Relaxed point defects in CoNi3Zr4Ge4 (P-43m)

Each is one defect in a periodic cell, named by the atoms that it adds and removes. Nearby atoms may have rearranged, and its site needn't be the most stable one. Unless it was free, the lattice is the bulk crystal's, which may come from another functional.

One Zr vacancy (Co4Ge16Ni12Zr15, net moment 7.3 μB), relaxed in r2SCAN:
47
Lattice="5.8664 -5.8664 -5.8664 5.8664 5.8664 -5.8664 5.8664 5.8664 5.8664" pbc="T T T"
Ni 12.295 2.373 -9.353
Ni 8.815 -0.015 -8.811
Zr 10.319 1.556 -7.391
Zr 13.079 4.339 -7.388
Zr 7.429 -1.531 -7.282
Ge 10.146 4.522 -7.205
Ni 8.789 2.942 -5.876
Co 11.682 5.849 -5.878
Co 6.401 6.393 -5.334
Ge 7.315 -1.423 -4.419
Zr 7.323 1.435 -4.411
Ge 10.269 1.44 -4.421
Ge 7.329 4.329 -4.405
Ge 13.18 4.395 -4.42
Ge 10.317 7.308 -4.419
Zr 13.175 7.316 -4.411
Ge 16.069 7.321 -4.405
Zr 4.452 -1.531 -4.305
Zr 10.209 4.445 -4.305
Ni 8.248 6.421 -3.487
Ni 2.923 -0.015 -2.919
Ni 8.8 -0.039 -2.934
Ni 5.859 2.942 -2.945
Ni 11.725 2.915 -2.919
Ni 11.701 8.793 -2.934
Ge 4.529 4.522 -1.589
Ge 10.153 10.146 -1.581
Ge 7.313 1.44 -1.466
Zr 7.429 4.445 -1.525
Zr 10.213 7.206 -1.521
Ge 13.18 7.306 -1.466
Zr 10.319 1.349 -1.415
Zr 4.343 1.556 -1.415
Ge 7.315 7.308 -1.417
Zr 13.089 10.312 -1.415
Ge 10.396 4.272 -1.338
Co 5.856 5.849 -0.053
Ni 8.815 2.915 -0.009
Co 11.722 5.808 -0.012
Ni 8.8 8.793 -0.033
Ni 2.381 2.373 0.561
Zr 4.346 4.339 1.345
Ge 7.314 4.395 1.445
Zr 7.323 7.316 1.441
Ge 10.269 7.306 1.446
Zr 10.319 10.312 1.355
Ge 7.329 7.321 4.335

One Co vacancy (Co3Ge16Ni12Zr16, net moment 2.3 μB), relaxed in r2SCAN:
47
Lattice="5.8664 -5.8664 -5.8664 5.8664 5.8664 -5.8664 5.8664 5.8664 5.8664" pbc="T T T"
Ni 8.819 -0.009 -8.819
Zr 7.342 -1.451 -7.342
Ge 7.313 1.485 -7.313
Zr 10.257 1.476 -7.318
Co 5.866 0 -5.866
Ni 8.78 2.952 -5.876
Zr 4.507 4.507 -4.507
Ge 4.366 -4.366 -4.366
Zr 4.391 -1.451 -4.391
Ge 7.313 -1.485 -4.42
Ge 10.287 1.446 -4.382
Ge 4.42 1.485 -4.42
Zr 7.342 1.451 -4.391
Ge 7.366 4.366 -4.366
Zr 10.281 4.391 -4.391
Ge 13.217 4.42 -4.42
Ni 5.876 -2.952 -2.952
Ni 5.857 2.952 -2.952
Ni 8.78 5.876 -2.952
Ni 2.914 -0.009 -2.914
Ni 8.819 0.009 -2.914
Ni 11.724 2.914 -2.914
Zr 7.318 -1.476 -1.476
Ge 1.5 1.5 -1.5
Zr 4.415 1.476 -1.476
Ge 4.42 4.42 -1.485
Zr 7.342 4.391 -1.451
Ge 7.313 7.313 -1.485
Zr 10.257 7.318 -1.476
Zr 1.36 -1.36 -1.36
Ge 4.382 -1.446 -1.446
Ge 7.351 1.446 -1.446
Zr 10.373 1.36 -1.36
Ge 10.287 4.382 -1.446
Co 5.866 0 0
Ni 2.914 2.914 0.009
Ni 8.819 2.914 -0.009
Co 5.866 5.866 0
Ni 8.819 8.819 0.009
Zr 1.36 1.36 1.36
Ge 4.382 1.446 1.446
Zr 7.318 1.476 1.476
Zr 4.391 4.391 1.451
Ge 7.313 4.42 1.485
Zr 7.342 7.342 1.451
Ni 5.876 2.952 2.952
Ge 4.366 4.366 4.366

One Ni vacancy (Co4Ge16Ni11Zr16, net moment 3.6 μB), relaxed in r2SCAN:
47
Lattice="5.8664 -5.8664 -5.8664 5.8664 5.8664 -5.8664 5.8664 5.8664 5.8664" pbc="T T T"
Ni 8.807 0.017 -8.795
Zr 10.352 1.575 -7.441
Ge 7.313 -4.409 -7.28
Ge 10.286 -1.414 -7.324
Ge 7.346 1.454 -7.32
Co 11.73 0.031 -5.898
Ni 8.807 2.928 -5.883
Ni 14.659 2.938 -5.883
Co 5.869 -5.835 -5.835
Ni 8.792 -2.938 -5.85
Co 5.863 -0.031 -5.835
Ge 7.368 -1.405 -4.461
Ge 10.286 1.457 -4.453
Ge 13.179 4.409 -4.453
Ge 4.42 1.414 -4.409
Zr 7.344 1.49 -4.397
Zr 10.255 4.397 -4.376
Ge 7.313 4.453 -4.409
Zr 7.247 -4.291 -4.291
Zr 4.486 -1.575 -4.291
Ni 2.94 -0.017 -2.938
Ni 8.792 -0.017 -2.928
Ni 5.866 2.933 -2.933
Ni 11.733 2.933 -2.933
Ni 8.792 5.883 -2.938
Zr 7.247 -1.575 -1.575
Ge 10.253 -1.454 -1.454
Ge 7.313 1.414 -1.457
Zr 4.389 1.49 -1.47
Zr 10.255 1.47 -1.49
Zr 7.344 4.376 -1.47
Zr 13.21 4.397 -1.49
Zr 10.288 7.335 -1.469
Ge 4.364 -1.405 -1.405
Ge 10.286 4.409 -1.414
Ge 7.368 7.272 -1.405
Co 5.869 -0.031 -0.031
Ni 8.807 2.938 0.017
Ge 10.231 1.405 1.405
Ge 4.386 1.454 1.454
Zr 7.311 1.469 1.469
Zr 4.421 4.398 1.469
Ge 7.346 4.413 1.454
Zr 7.344 7.336 1.49
Zr 10.255 10.242 1.47
Ni 5.866 2.933 2.933
Zr 7.311 4.398 4.398

One Ge vacancy (Co4Ge15Ni12Zr16, net moment 1.8 μB), relaxed in r2SCAN:
47
Lattice="5.8664 -5.8664 -5.8664 5.8664 5.8664 -5.8664 5.8664 5.8664 5.8664" pbc="T T T"
Ni 8.8 -0.001 -8.798
Zr 7.33 -1.467 -7.331
Ge 7.318 1.459 -7.285
Zr 10.268 1.464 -7.334
Ni 8.801 2.934 -5.867
Zr 4.402 -1.467 -4.403
Ge 7.321 -1.485 -4.411
Zr 7.359 1.44 -4.374
Ge 4.448 1.459 -4.415
Ge 10.314 1.452 -4.408
Zr 4.413 4.413 -4.372
Ge 7.319 4.377 -4.414
Zr 10.265 4.402 -4.403
Ge 13.192 4.448 -4.415
Ni 8.776 0.028 -2.957
Ni 5.861 -2.932 -2.932
Ni 2.935 -0.001 -2.933
Ni 5.866 2.934 -2.931
Ni 11.732 2.935 -2.933
Ni 8.801 5.861 -2.932
Zr 1.495 -1.453 -1.453
Ge 4.411 -1.455 -1.455
Zr 7.294 -1.461 -1.461
Zr 4.399 1.464 -1.464
Zr 10.28 1.495 -1.453
Ge 4.412 4.412 -1.456
Zr 7.33 4.402 -1.467
Ge 10.278 4.411 -1.455
Ge 7.321 7.321 -1.485
Zr 10.272 7.294 -1.461
Ge 7.325 1.452 -1.419
Co 5.866 -0.002 -0.002
Ni 2.934 2.934 -0.006
Ni 8.8 2.935 -0.001
Co 5.865 5.865 -0.001
Co 11.731 5.866 -0.002
Ni 8.776 8.776 0.028
Co 0.053 0.053 0.053
Zr 1.429 1.429 1.429
Zr 4.405 4.405 1.427
Zr 7.359 7.359 1.44
Ge 4.382 1.455 1.455
Zr 7.307 1.492 1.492
Ge 10.243 1.453 1.453
Ge 7.318 4.448 1.459
Ni 5.894 2.91 2.91
Ge 7.319 7.319 4.377
